Relaxed structures from a DFT study of an adlayer of atomic P on Si-terminated IrSi(011) (axes b < a < c)

They can include metastable forms and reference structures, such as a clean host or a free molecule. Learned potentials proposed many of the starting structures, and made any amorphous part.

A slab (Ir48P16Si48), relaxed in rev-vdW-DF2 with the first 48 atoms held:
112
Lattice="13.176 0 0 -5.5698 11.9409 0 0 0 22.5" pbc="T T F"
Si 6.923 2.416 6
Si -0.296 2.818 6
Si 2.237 5.401 6
Si 8.194 5.803 6
Si -2.449 8.386 6
Si 3.507 8.788 6
Si 6.04 11.371 6
Si -1.179 11.774 6
Ir 0.398 0.6 6.788
Ir 4.62 2.107 6.788
Ir 8.888 3.585 6.788
Ir -0.066 5.092 6.788
Ir 4.201 6.571 6.788
Ir 8.423 8.078 6.788
Ir -0.485 9.556 6.788
Ir 3.737 11.063 6.788
Ir 6.696 0.194 7.05
Ir 10.963 1.672 7.05
Ir 2.009 3.179 7.05
Ir 6.277 4.657 7.05
Ir -2.677 6.164 7.05
Ir 1.59 7.643 7.05
Ir 5.812 9.15 7.05
Ir -3.096 10.628 7.05
Si 2.703 0.961 7.837
Si 8.66 1.364 7.837
Si 11.193 3.947 7.837
Si 3.973 4.349 7.837
Si 6.506 6.932 7.837
Si -0.713 7.334 7.837
Si 1.82 9.917 7.837
Si 7.777 10.319 7.837
Si 12.434 0.724 8.916
Si 5.215 1.126 8.916
Si 7.747 3.709 8.916
Si 0.528 4.111 8.916
Si 3.061 6.694 8.916
Si 9.018 7.096 8.916
Si -1.625 9.68 8.916
Si 4.331 10.082 8.916
Ir 10.131 0.415 9.704
Ir 1.222 1.894 9.704
Ir 5.444 3.401 9.704
Ir 9.712 4.879 9.704
Ir 0.758 6.386 9.704
Ir 5.025 7.864 9.704
Ir -3.929 9.371 9.704
Ir 0.339 10.849 9.704
Ir 3.325 0.012 10.017
Ir 7.529 1.519 10.031
Ir -1.363 2.995 10.028
Ir 2.849 4.505 10.015
Ir 7.132 5.986 9.999
Ir -1.844 7.502 10.035
Ir 2.448 8.966 10.007
Ir 6.652 10.488 10.027
Si 3.508 2.297 10.734
Si 9.539 2.649 10.731
Si -1.205 5.298 10.722
Si 4.862 5.637 10.701
Si 7.308 8.281 10.707
Si 0.176 8.641 10.701
Si 2.585 11.268 10.727
Si -4.492 11.594 10.737
Si 0.116 1.998 11.826
Si 6.008 2.411 11.845
Si 8.633 4.993 11.829
Si 1.315 5.422 11.816
Si 3.935 7.976 11.819
Si 5.109 11.426 11.831
Si -3.365 8.443 11.863
Si -0.755 10.96 11.88
Ir 6.338 4.709 12.648
Ir 11.002 1.735 12.742
Ir 2.027 3.24 12.701
Ir 1.656 7.684 12.659
Ir -1.049 8.6 12.708
Ir 5.831 9.215 12.71
Ir 4.055 1.213 12.838
Ir 8.286 2.647 12.813
Ir -0.656 4.168 12.791
Ir 3.618 5.637 12.771
Ir -2.652 6.238 12.759
Ir 7.829 7.161 12.783
Ir 3.163 10.166 12.783
Ir -3.046 10.66 12.771
Ir 7.398 11.619 12.781
Ir 6.699 0.24 12.911
Si 1.733 0.971 13.643
Si -0.301 6.461 13.636
Si 5.542 6.927 13.631
Si 0.877 9.886 13.629
Si 9.074 0.493 13.697
Si 4.388 3.516 13.652
Si 10.221 3.956 13.663
Si 8.149 9.452 13.671
P 11.98 0.739 14.613
P 0.751 3.692 14.602
P 7.27 3.796 14.572
P 2.592 6.722 14.572
P 9.208 6.703 14.614
P 4.549 9.657 14.609
P 5.373 0.853 14.765
P -2.506 10.171 15.029
P -0.612 8.996 15.12
P 0.668 1.651 15.639
P 5.479 3.004 15.636
P 9.108 4.665 15.624
P 0.787 5.795 15.619
P 4.467 7.604 15.619
P 9.078 8.741 15.71
P 4.617 11.727 15.66

A slab (Ir48P16Si48), relaxed in rev-vdW-DF2 with the first 48 atoms held:
112
Lattice="13.176 0 0 -5.5698 11.9409 0 0 0 22.5" pbc="T T F"
Si 6.923 2.416 6
Si -0.296 2.818 6
Si 2.237 5.401 6
Si 8.194 5.803 6
Si -2.449 8.386 6
Si 3.507 8.788 6
Si 6.04 11.371 6
Si -1.179 11.774 6
Ir 0.398 0.6 6.788
Ir 4.62 2.107 6.788
Ir 8.888 3.585 6.788
Ir -0.066 5.092 6.788
Ir 4.201 6.571 6.788
Ir 8.423 8.078 6.788
Ir -0.485 9.556 6.788
Ir 3.737 11.063 6.788
Ir 6.696 0.194 7.05
Ir 10.963 1.672 7.05
Ir 2.009 3.179 7.05
Ir 6.277 4.657 7.05
Ir -2.677 6.164 7.05
Ir 1.59 7.643 7.05
Ir 5.812 9.15 7.05
Ir -3.096 10.628 7.05
Si 2.703 0.961 7.837
Si 8.66 1.364 7.837
Si 11.193 3.947 7.837
Si 3.973 4.349 7.837
Si 6.506 6.932 7.837
Si -0.713 7.334 7.837
Si 1.82 9.917 7.837
Si 7.777 10.319 7.837
Si 12.434 0.724 8.916
Si 5.215 1.126 8.916
Si 7.747 3.709 8.916
Si 0.528 4.111 8.916
Si 3.061 6.694 8.916
Si 9.018 7.096 8.916
Si -1.625 9.68 8.916
Si 4.331 10.082 8.916
Ir 10.131 0.415 9.704
Ir 1.222 1.894 9.704
Ir 5.444 3.401 9.704
Ir 9.712 4.879 9.704
Ir 0.758 6.386 9.704
Ir 5.025 7.864 9.704
Ir -3.929 9.371 9.704
Ir 0.339 10.849 9.704
Ir -1.852 7.475 9.949
Ir 3.335 0.024 10.049
Ir 7.537 1.526 10.044
Ir -1.357 3 10.027
Ir 2.855 4.514 10.028
Ir 7.137 5.996 10.012
Ir 2.426 8.963 10.009
Ir 6.66 10.497 10.031
Si 3.505 2.314 10.75
Si 9.552 2.651 10.734
Si -1.194 5.305 10.731
Si 4.866 5.646 10.711
Si 7.318 8.295 10.712
Si 2.594 11.263 10.727
Si -4.486 11.601 10.741
Si 0.106 8.631 10.805
Si 0.146 2.037 11.833
Si 6.033 2.46 11.848
Si 8.654 5.016 11.825
Si 1.333 5.46 11.825
Si 3.943 8.006 11.817
Si -3.272 8.489 11.838
Si 5.14 11.459 11.832
Si -0.697 11.021 11.893
Ir 2.054 3.276 12.735
Ir 6.356 4.742 12.665
Ir -2.603 6.292 12.71
Ir 1.668 7.725 12.674
Ir 5.859 9.242 12.707
Ir 11.037 1.764 12.75
Ir 8.329 2.698 12.828
Ir -0.631 4.211 12.828
Ir 3.632 5.675 12.789
Ir 7.857 7.175 12.772
Ir 3.197 10.2 12.799
Ir -3.002 10.739 12.79
Ir 7.433 11.648 12.8
Ir 6.753 0.31 12.909
Ir 4.089 1.246 12.859
Ir -0.975 8.714 13.033
Si 5.567 6.962 13.628
Si 8.178 9.47 13.627
Si 9.119 0.533 13.705
Si 1.753 1.011 13.658
Si 4.414 3.554 13.669
Si 10.257 3.996 13.665
Si -0.261 6.485 13.674
Si 0.981 9.989 13.697
P 12.005 0.771 14.629
P 0.774 3.726 14.633
P 7.298 3.841 14.588
P 9.247 6.708 14.59
P 2.616 6.762 14.594
P 4.589 9.682 14.621
P -2.301 9.757 14.748
P 5.431 0.905 14.771
P -0.286 9.248 15.45
P 9.147 4.715 15.629
P 4.507 7.635 15.628
P 0.69 1.672 15.655
P 5.513 3.049 15.655
P 0.832 5.838 15.659
P -4.045 8.718 15.663
P 4.646 11.756 15.671

A slab (Ir48P17Si48), relaxed in rev-vdW-DF2 with the first 48 atoms held:
113
Lattice="13.176 0 0 -5.5698 11.9409 0 0 0 22.5" pbc="T T F"
Si 6.923 2.416 6
Si -0.296 2.818 6
Si 2.237 5.401 6
Si 8.194 5.803 6
Si -2.449 8.386 6
Si 3.507 8.788 6
Si 6.04 11.371 6
Si -1.179 11.774 6
Ir 0.398 0.6 6.788
Ir 4.62 2.107 6.788
Ir 8.888 3.585 6.788
Ir -0.066 5.092 6.788
Ir 4.201 6.571 6.788
Ir 8.423 8.078 6.788
Ir -0.485 9.556 6.788
Ir 3.737 11.063 6.788
Ir 6.696 0.194 7.05
Ir 10.963 1.672 7.05
Ir 2.009 3.179 7.05
Ir 6.277 4.657 7.05
Ir -2.677 6.164 7.05
Ir 1.59 7.643 7.05
Ir 5.812 9.15 7.05
Ir -3.096 10.628 7.05
Si 2.703 0.961 7.837
Si 8.66 1.364 7.837
Si 11.193 3.947 7.837
Si 3.973 4.349 7.837
Si 6.506 6.932 7.837
Si -0.713 7.334 7.837
Si 1.82 9.917 7.837
Si 7.777 10.319 7.837
Si 12.434 0.724 8.916
Si 5.215 1.126 8.916
Si 7.747 3.709 8.916
Si 0.528 4.111 8.916
Si 3.061 6.694 8.916
Si 9.018 7.096 8.916
Si -1.625 9.68 8.916
Si 4.331 10.082 8.916
Ir 10.131 0.415 9.704
Ir 1.222 1.894 9.704
Ir 5.444 3.401 9.704
Ir 9.712 4.879 9.704
Ir 0.758 6.386 9.704
Ir 5.025 7.864 9.704
Ir -3.929 9.371 9.704
Ir 0.339 10.849 9.704
Ir 3.317 0.001 10.034
Ir 7.54 1.538 10.004
Ir -1.359 2.999 10.023
Ir 2.851 4.507 10.026
Ir 7.131 5.977 10.014
Ir 2.439 8.961 10.016
Ir 6.653 10.49 10.004
Ir -1.83 7.514 10.066
Si 3.499 2.296 10.737
Si 9.548 2.655 10.719
Si -1.209 5.305 10.735
Si 4.864 5.624 10.719
Si 7.32 8.281 10.692
Si 2.607 11.272 10.682
Si -4.498 11.589 10.749
Si 0.169 8.633 10.761
Si 0.12 2.015 11.824
Si 6.007 2.459 11.824
Si 8.656 4.997 11.837
Si 1.32 5.434 11.825
Si 3.919 7.939 11.809
Si 5.124 11.434 11.813
Si -3.343 8.449 11.887
Si -0.798 10.94 11.873
Ir 5.831 9.196 12.635
Ir 6.733 0.278 12.654
Ir 11.005 1.747 12.733
Ir 2.036 3.244 12.726
Ir 6.324 4.691 12.721
Ir 7.82 7.112 12.749
Ir 1.66 7.689 12.711
Ir 3.181 10.136 12.722
Ir 4.023 1.163 12.826
Ir 8.321 2.686 12.801
Ir -0.652 4.182 12.804
Ir 3.623 5.639 12.801
Ir -2.626 6.278 12.806
Ir -3.112 10.647 12.839
Ir 7.383 11.642 12.779
Ir -1.03 8.707 12.869
Si 9.067 0.494 13.625
Si 5.547 6.933 13.634
Si 8.045 9.433 13.631
Si 0.985 9.947 13.624
Si 1.711 0.984 13.653
Si 4.389 3.463 13.661
Si 10.23 3.98 13.681
Si -0.281 6.468 13.654
P 5.489 0.711 14.589
P 11.956 0.744 14.617
P 0.743 3.702 14.618
P 7.284 3.721 14.61
P 2.606 6.717 14.612
P 9.157 6.706 14.622
P 4.558 9.666 14.557
P -2.999 10.277 15.212
P -1.135 9.141 15.277
P 5.5 2.76 15.631
P 9.096 4.678 15.647
P 4.49 7.654 15.619
P 4.558 11.721 15.613
P 0.652 1.658 15.654
P 0.792 5.787 15.652
P 8.694 8.699 15.73
P 0.388 10.696 15.728

A slab (Ir48P17Si48), relaxed in rev-vdW-DF2 with the first 48 atoms held:
113
Lattice="13.176 0 0 -5.5698 11.9409 0 0 0 22.5" pbc="T T F"
Si 6.923 2.416 6
Si -0.296 2.818 6
Si 2.237 5.401 6
Si 8.194 5.803 6
Si -2.449 8.386 6
Si 3.507 8.788 6
Si 6.04 11.371 6
Si -1.179 11.774 6
Ir 0.398 0.6 6.788
Ir 4.62 2.107 6.788
Ir 8.888 3.585 6.788
Ir -0.066 5.092 6.788
Ir 4.201 6.571 6.788
Ir 8.423 8.078 6.788
Ir -0.485 9.556 6.788
Ir 3.737 11.063 6.788
Ir 6.696 0.194 7.05
Ir 10.963 1.672 7.05
Ir 2.009 3.179 7.05
Ir 6.277 4.657 7.05
Ir -2.677 6.164 7.05
Ir 1.59 7.643 7.05
Ir 5.812 9.15 7.05
Ir -3.096 10.628 7.05
Si 2.703 0.961 7.837
Si 8.66 1.364 7.837
Si 11.193 3.947 7.837
Si 3.973 4.349 7.837
Si 6.506 6.932 7.837
Si -0.713 7.334 7.837
Si 1.82 9.917 7.837
Si 7.777 10.319 7.837
Si 12.434 0.724 8.916
Si 5.215 1.126 8.916
Si 7.747 3.709 8.916
Si 0.528 4.111 8.916
Si 3.061 6.694 8.916
Si 9.018 7.096 8.916
Si -1.625 9.68 8.916
Si 4.331 10.082 8.916
Ir 10.131 0.415 9.704
Ir 1.222 1.894 9.704
Ir 5.444 3.401 9.704
Ir 9.712 4.879 9.704
Ir 0.758 6.386 9.704
Ir 5.025 7.864 9.704
Ir -3.929 9.371 9.704
Ir 0.339 10.849 9.704
Ir 7.53 1.515 10.034
Ir -1.365 2.997 10.027
Ir 2.846 4.507 10.017
Ir 7.138 5.991 10.005
Ir -1.843 7.497 10.015
Ir 2.45 8.972 10.005
Ir 6.654 10.485 10.024
Ir 3.339 0.025 10.067
Si 9.533 2.649 10.736
Si -1.204 5.294 10.718
Si 4.87 5.635 10.683
Si 7.3 8.284 10.719
Si 0.166 8.642 10.692
Si 2.588 11.273 10.749
Si -4.495 11.595 10.736
Si 3.507 2.311 10.761
Si 0.124 2.002 11.826
Si 8.622 4.992 11.825
Si 1.294 5.417 11.809
Si 3.953 7.986 11.814
Si -3.375 8.468 11.838
Si 5.138 11.411 11.825
Si 6.008 2.412 11.874
Si -0.742 10.993 11.889
Ir 1.626 7.681 12.636
Ir 11.012 1.726 12.728
Ir 2.024 3.265 12.714
Ir 6.339 4.731 12.659
Ir 3.598 5.678 12.724
Ir -2.664 6.224 12.722
Ir -1.105 8.605 12.748
Ir 5.865 9.223 12.736
Ir 6.722 0.191 12.842
Ir 8.285 2.649 12.825
Ir -0.664 4.175 12.799
Ir 7.85 7.186 12.801
Ir 3.186 10.121 12.777
Ir -3.014 10.727 12.81
Ir 7.429 11.628 12.805
Ir 4.083 1.258 12.87
Si 4.355 3.608 13.626
Si -0.306 6.468 13.633
Si 5.548 6.937 13.626
Si 0.905 9.787 13.631
Si 9.099 0.476 13.651
Si 1.737 0.991 13.656
Si 10.216 3.952 13.661
Si 8.215 9.464 13.682
P 11.973 0.748 14.619
P 0.742 3.712 14.612
P 7.258 3.785 14.591
P 2.588 6.727 14.558
P 9.227 6.684 14.611
P -2.034 9.644 14.623
P 4.552 9.662 14.617
P 6.342 0.139 15.215
P 4.525 1.345 15.278
P 9.112 4.661 15.632
P 0.792 5.815 15.619
P 4.452 7.599 15.614
P -3.847 8.731 15.648
P 0.665 1.677 15.654
P 5.288 3.385 15.731
P -0.031 10.066 15.729
P 4.585 11.743 15.654

A slab (Ir48P17Si48), relaxed in rev-vdW-DF2 with the first 48 atoms held:
113
Lattice="13.176 0 0 -5.5698 11.9409 0 0 0 22.5" pbc="T T F"
Si 6.923 2.416 6
Si -0.296 2.818 6
Si 2.237 5.401 6
Si 8.194 5.803 6
Si -2.449 8.386 6
Si 3.507 8.788 6
Si 6.04 11.371 6
Si -1.179 11.774 6
Ir 0.398 0.6 6.788
Ir 4.62 2.107 6.788
Ir 8.888 3.585 6.788
Ir -0.066 5.092 6.788
Ir 4.201 6.571 6.788
Ir 8.423 8.078 6.788
Ir -0.485 9.556 6.788
Ir 3.737 11.063 6.788
Ir 6.696 0.194 7.05
Ir 10.963 1.672 7.05
Ir 2.009 3.179 7.05
Ir 6.277 4.657 7.05
Ir -2.677 6.164 7.05
Ir 1.59 7.643 7.05
Ir 5.812 9.15 7.05
Ir -3.096 10.628 7.05
Si 2.703 0.961 7.837
Si 8.66 1.364 7.837
Si 11.193 3.947 7.837
Si 3.973 4.349 7.837
Si 6.506 6.932 7.837
Si -0.713 7.334 7.837
Si 1.82 9.917 7.837
Si 7.777 10.319 7.837
Si 12.434 0.724 8.916
Si 5.215 1.126 8.916
Si 7.747 3.709 8.916
Si 0.528 4.111 8.916
Si 3.061 6.694 8.916
Si 9.018 7.096 8.916
Si -1.625 9.68 8.916
Si 4.331 10.082 8.916
Ir 10.131 0.415 9.704
Ir 1.222 1.894 9.704
Ir 5.444 3.401 9.704
Ir 9.712 4.879 9.704
Ir 0.758 6.386 9.704
Ir 5.025 7.864 9.704
Ir -3.929 9.371 9.704
Ir 0.339 10.849 9.704
Ir 6.649 10.454 9.93
Ir 7.531 1.518 9.997
Ir -1.347 3.006 10.005
Ir 2.839 4.508 10.045
Ir 7.129 5.964 9.965
Ir -1.838 7.514 10.036
Ir 2.436 8.971 10.039
Ir -2.278 11.929 10.049
Si 3.463 2.294 10.739
Si 9.549 2.655 10.662
Si -1.185 5.304 10.703
Si 4.861 5.643 10.698
Si 7.353 8.242 10.723
Si 0.182 8.616 10.73
Si 2.621 11.251 10.736
Si -4.569 11.575 10.823
Si 0.162 1.999 11.832
Si 5.966 2.428 11.804
Si 8.617 5.013 11.806
Si 3.809 7.902 11.845
Si -0.842 10.929 11.835
Si 5.124 11.374 11.79
Si 1.317 5.439 11.862
Si -3.382 8.481 11.855
Ir 5.797 9.029 12.402
Ir 6.703 0.238 12.642
Ir 11.008 1.74 12.631
Ir 6.341 4.724 12.637
Ir 8.253 2.66 12.683
Ir 3.619 5.598 12.713
Ir -2.638 6.197 12.695
Ir 4.019 1.149 12.816
Ir 2.043 3.227 12.819
Ir -0.639 4.154 12.757
Ir 1.608 7.677 12.782
Ir -1.108 8.642 12.773
Ir 3.238 10.184 12.85
Ir 7.913 7.226 12.9
Ir -3.138 10.668 13.034
Ir 7.345 11.624 12.96
Si 9.018 0.588 13.588
Si 4.397 3.462 13.645
Si 10.23 3.906 13.573
Si 5.583 6.918 13.575
Si 0.89 9.927 13.611
Si -0.355 6.459 13.669
Si 1.705 0.985 13.758
Si 8.505 9.196 14.118
P 6.4 9.975 14.423
P 7.305 3.723 14.543
P 5.481 0.678 14.588
P 11.867 0.96 14.619
P 0.706 3.775 14.629
P 9.327 6.518 14.665
P -1.902 9.622 14.732
P 4.225 10.15 15.042
P 4.068 6.101 15.095
P 2.153 7.256 15.053
P 5.542 2.781 15.602
P 9.214 4.425 15.605
P 9.922 0.346 15.708
P 0.553 1.779 15.68
P 0.569 5.79 15.723
P -0.021 10.597 15.664
P -3.467 8.415 15.909

A slab (Ir48P17Si48), relaxed in rev-vdW-DF2 with the first 48 atoms held:
113
Lattice="13.176 0 0 -5.5698 11.9409 0 0 0 22.5" pbc="T T F"
Si 6.923 2.416 6
Si -0.296 2.818 6
Si 2.237 5.401 6
Si 8.194 5.803 6
Si -2.449 8.386 6
Si 3.507 8.788 6
Si 6.04 11.371 6
Si -1.179 11.774 6
Ir 0.398 0.6 6.788
Ir 4.62 2.107 6.788
Ir 8.888 3.585 6.788
Ir -0.066 5.092 6.788
Ir 4.201 6.571 6.788
Ir 8.423 8.078 6.788
Ir -0.485 9.556 6.788
Ir 3.737 11.063 6.788
Ir 6.696 0.194 7.05
Ir 10.963 1.672 7.05
Ir 2.009 3.179 7.05
Ir 6.277 4.657 7.05
Ir -2.677 6.164 7.05
Ir 1.59 7.643 7.05
Ir 5.812 9.15 7.05
Ir -3.096 10.628 7.05
Si 2.703 0.961 7.837
Si 8.66 1.364 7.837
Si 11.193 3.947 7.837
Si 3.973 4.349 7.837
Si 6.506 6.932 7.837
Si -0.713 7.334 7.837
Si 1.82 9.917 7.837
Si 7.777 10.319 7.837
Si 12.434 0.724 8.916
Si 5.215 1.126 8.916
Si 7.747 3.709 8.916
Si 0.528 4.111 8.916
Si 3.061 6.694 8.916
Si 9.018 7.096 8.916
Si -1.625 9.68 8.916
Si 4.331 10.082 8.916
Ir 10.131 0.415 9.704
Ir 1.222 1.894 9.704
Ir 5.444 3.401 9.704
Ir 9.712 4.879 9.704
Ir 0.758 6.386 9.704
Ir 5.025 7.864 9.704
Ir -3.929 9.371 9.704
Ir 0.339 10.849 9.704
Ir 2.826 4.47 9.935
Ir 6.658 10.46 9.936
Ir 7.544 1.541 10.025
Ir -1.339 3.021 10.025
Ir 7.1 5.959 9.958
Ir -1.823 7.523 10.037
Ir -2.275 11.938 10.025
Ir 2.45 8.993 10.066
Si 9.567 2.666 10.684
Si -1.169 5.321 10.717
Si 7.352 8.236 10.724
Si 0.196 8.629 10.74
Si 3.477 2.301 10.754
Si 4.778 5.625 10.818
Si 2.622 11.282 10.754
Si -4.566 11.579 10.852
Si 0.197 2.047 11.842
Si 6.002 2.522 11.829
Si 8.642 5.081 11.805
Si 1.444 5.508 11.841
Si -3.313 8.525 11.837
Si -0.761 11.034 11.836
Si 5.183 11.43 11.805
Si 3.885 7.981 11.868
Ir 5.843 9.138 12.447
Ir 6.745 0.33 12.697
Ir 11.083 1.757 12.668
Ir 8.303 2.734 12.717
Ir 6.385 4.815 12.671
Ir -2.6 6.267 12.696
Ir 2.094 3.326 12.772
Ir -0.609 4.202 12.773
Ir 1.674 7.786 12.799
Ir -1.045 8.697 12.806
Ir 4.069 1.291 12.901
Ir 7.963 7.317 12.912
Ir 3.26 10.254 12.857
Ir -3.003 10.768 12.882
Ir 3.717 5.752 13.094
Ir 7.428 11.588 13.107
Si 9.063 0.662 13.613
Si 10.272 3.981 13.585
Si -0.302 6.511 13.628
Si 0.914 10.006 13.632
Si 1.769 1.058 13.748
Si 4.467 3.549 13.726
Si 5.707 7.058 13.66
Si 8.509 9.402 13.94
P 5.53 0.766 14.646
P 0.76 3.808 14.624
P 7.363 3.815 14.578
P 6.303 9.935 14.595
P 11.923 1.005 14.676
P 9.373 6.64 14.672
P -1.902 9.748 14.701
P 2.394 6.833 14.762
P 4.17 10.337 15.068
P 4.442 6.431 15.461
P 9.273 4.551 15.62
P 0.636 1.845 15.684
P 5.632 2.873 15.671
P 0.636 5.807 15.686
P -0.027 10.655 15.674
P 9.938 0.503 15.761
P -3.542 8.663 15.823

A slab (Ir48P18Si48), relaxed in rev-vdW-DF2 with the first 48 atoms held:
114
Lattice="13.176 0 0 -5.5698 11.9409 0 0 0 22.5" pbc="T T F"
Si 6.923 2.416 6
Si -0.296 2.818 6
Si 2.237 5.401 6
Si 8.194 5.803 6
Si -2.449 8.386 6
Si 3.507 8.788 6
Si 6.04 11.371 6
Si -1.179 11.774 6
Ir 0.398 0.6 6.788
Ir 4.62 2.107 6.788
Ir 8.888 3.585 6.788
Ir -0.066 5.092 6.788
Ir 4.201 6.571 6.788
Ir 8.423 8.078 6.788
Ir -0.485 9.556 6.788
Ir 3.737 11.063 6.788
Ir 6.696 0.194 7.05
Ir 10.963 1.672 7.05
Ir 2.009 3.179 7.05
Ir 6.277 4.657 7.05
Ir -2.677 6.164 7.05
Ir 1.59 7.643 7.05
Ir 5.812 9.15 7.05
Ir -3.096 10.628 7.05
Si 2.703 0.961 7.837
Si 8.66 1.364 7.837
Si 11.193 3.947 7.837
Si 3.973 4.349 7.837
Si 6.506 6.932 7.837
Si -0.713 7.334 7.837
Si 1.82 9.917 7.837
Si 7.777 10.319 7.837
Si 12.434 0.724 8.916
Si 5.215 1.126 8.916
Si 7.747 3.709 8.916
Si 0.528 4.111 8.916
Si 3.061 6.694 8.916
Si 9.018 7.096 8.916
Si -1.625 9.68 8.916
Si 4.331 10.082 8.916
Ir 10.131 0.415 9.704
Ir 1.222 1.894 9.704
Ir 5.444 3.401 9.704
Ir 9.712 4.879 9.704
Ir 0.758 6.386 9.704
Ir 5.025 7.864 9.704
Ir -3.929 9.371 9.704
Ir 0.339 10.849 9.704
Ir 2.825 4.479 9.937
Ir 6.654 10.451 9.931
Ir 7.539 1.522 9.995
Ir -1.341 3.022 10.026
Ir 7.108 5.96 9.958
Ir -1.831 7.519 10.041
Ir -2.275 11.934 10.035
Ir 2.449 8.985 10.058
Si 3.469 2.305 10.714
Si 9.552 2.677 10.66
Si -1.206 5.334 10.742
Si 0.195 8.614 10.726
Si 2.633 11.261 10.749
Si 4.788 5.63 10.786
Si 7.386 8.213 10.766
Si -4.565 11.58 10.803
Si 0.164 2.026 11.823
Si 5.97 2.447 11.79
Si 1.419 5.486 11.83
Si -0.807 10.949 11.817
Si 5.162 11.429 11.799
Si 8.655 5.078 11.852
Si 3.887 7.974 11.858
Si -3.367 8.447 11.884
Ir 5.879 9.093 12.435
Ir 6.733 0.265 12.639
Ir 6.318 4.721 12.63
Ir 11.015 1.809 12.658
Ir 8.247 2.675 12.665
Ir 2.093 3.279 12.745
Ir 4.03 1.157 12.791
Ir -0.599 4.179 12.753
Ir -2.571 6.264 12.819
Ir 1.676 7.782 12.806
Ir -1.056 8.702 12.789
Ir 3.3 10.231 12.885
Ir 7.382 11.688 12.939
Ir 3.691 5.725 13.03
Ir 7.957 7.197 12.993
Ir -3.114 10.684 12.98
Si 9.057 0.635 13.604
Si 10.21 3.973 13.627
Si -0.257 6.484 13.617
Si 5.666 7.005 13.612
Si 0.944 9.981 13.623
Si 1.74 1.014 13.723
Si 4.383 3.479 13.65
Si 8.636 9.158 14.178
P 7.194 3.599 14.513
P 6.542 10.042 14.451
P 5.482 0.721 14.558
P 11.907 1.013 14.619
P 0.764 3.766 14.604
P 2.413 6.791 14.746
P -1.81 9.819 14.692
P 4.348 10.186 15.04
P -2.67 6.662 15.227
P 8.337 6.342 15.362
P 4.442 6.37 15.433
P 5.473 2.748 15.606
P 9.988 0.381 15.718
P 0.622 1.801 15.667
P 8.953 4.244 15.667
P 0.659 5.764 15.678
P 0.013 10.69 15.655
P -3.194 8.697 16.003

A slab (Ir48P18Si48), relaxed in rev-vdW-DF2 with the first 48 atoms held:
114
Lattice="13.176 0 0 -5.5698 11.9409 0 0 0 22.5" pbc="T T F"
Si 6.923 2.416 6
Si -0.296 2.818 6
Si 2.237 5.401 6
Si 8.194 5.803 6
Si -2.449 8.386 6
Si 3.507 8.788 6
Si 6.04 11.371 6
Si -1.179 11.774 6
Ir 0.398 0.6 6.788
Ir 4.62 2.107 6.788
Ir 8.888 3.585 6.788
Ir -0.066 5.092 6.788
Ir 4.201 6.571 6.788
Ir 8.423 8.078 6.788
Ir -0.485 9.556 6.788
Ir 3.737 11.063 6.788
Ir 6.696 0.194 7.05
Ir 10.963 1.672 7.05
Ir 2.009 3.179 7.05
Ir 6.277 4.657 7.05
Ir -2.677 6.164 7.05
Ir 1.59 7.643 7.05
Ir 5.812 9.15 7.05
Ir -3.096 10.628 7.05
Si 2.703 0.961 7.837
Si 8.66 1.364 7.837
Si 11.193 3.947 7.837
Si 3.973 4.349 7.837
Si 6.506 6.932 7.837
Si -0.713 7.334 7.837
Si 1.82 9.917 7.837
Si 7.777 10.319 7.837
Si 12.434 0.724 8.916
Si 5.215 1.126 8.916
Si 7.747 3.709 8.916
Si 0.528 4.111 8.916
Si 3.061 6.694 8.916
Si 9.018 7.096 8.916
Si -1.625 9.68 8.916
Si 4.331 10.082 8.916
Ir 10.131 0.415 9.704
Ir 1.222 1.894 9.704
Ir 5.444 3.401 9.704
Ir 9.712 4.879 9.704
Ir 0.758 6.386 9.704
Ir 5.025 7.864 9.704
Ir -3.929 9.371 9.704
Ir 0.339 10.849 9.704
Ir 7.12 5.961 9.94
Ir 3.296 0.003 10.024
Ir 7.536 1.54 9.981
Ir -1.365 2.983 9.99
Ir 2.852 4.527 10.016
Ir 2.441 8.97 10.044
Ir 6.656 10.452 9.974
Ir -1.839 7.487 10.096
Si 3.481 2.317 10.688
Si 9.567 2.657 10.688
Si 4.876 5.639 10.716
Si 0.178 8.609 10.726
Si 2.638 11.285 10.675
Si -1.211 5.269 10.787
Si 7.345 8.223 10.806
Si -4.576 11.605 10.799
Si 6.009 2.515 11.801
Si 8.68 5.122 11.85
Si 1.321 5.483 11.84
Si 3.895 7.976 11.819
Si -0.778 10.975 11.79
Si 5.175 11.445 11.826
Si 0.104 2.014 11.857
Si -3.35 8.456 11.875
Ir 6.697 0.298 12.575
Ir 5.779 9.204 12.558
Ir 8.304 2.687 12.705
Ir 2.025 3.286 12.683
Ir 6.389 4.798 12.68
Ir 3.109 10.177 12.697
Ir 4.043 1.249 12.773
Ir 3.642 5.676 12.806
Ir 1.653 7.723 12.8
Ir -1.046 8.682 12.818
Ir -3 10.734 12.776
Ir 11.023 1.708 12.857
Ir -0.659 4.225 12.896
Ir -2.663 6.299 13.039
Ir 7.888 7.351 13.046
Ir 7.51 11.687 12.987
Si 9.03 0.541 13.533
Si 4.394 3.521 13.626
Si 5.584 6.959 13.621
Si 0.908 9.968 13.606
Si 1.824 1.046 13.703
Si 10.227 3.888 13.707
Si -0.222 6.473 13.748
Si 8.435 9.484 13.956
P 5.508 0.772 14.525
P 7.249 3.649 14.55
P 0.842 3.726 14.643
P 2.709 6.784 14.648
P -1.84 9.968 14.608
P 5.141 9.671 14.727
P 12.037 0.983 14.889
P 8.938 6.274 14.867
P 3.343 10.871 15.118
P 7.004 10.749 15.429
P -2.358 7.086 15.517
P 5.499 2.788 15.59
P 0.011 10.746 15.61
P 0.929 1.742 15.716
P 9.05 4.221 15.726
P 0.919 5.75 15.697
P 4.704 7.621 15.666
P -3.315 9.043 15.903
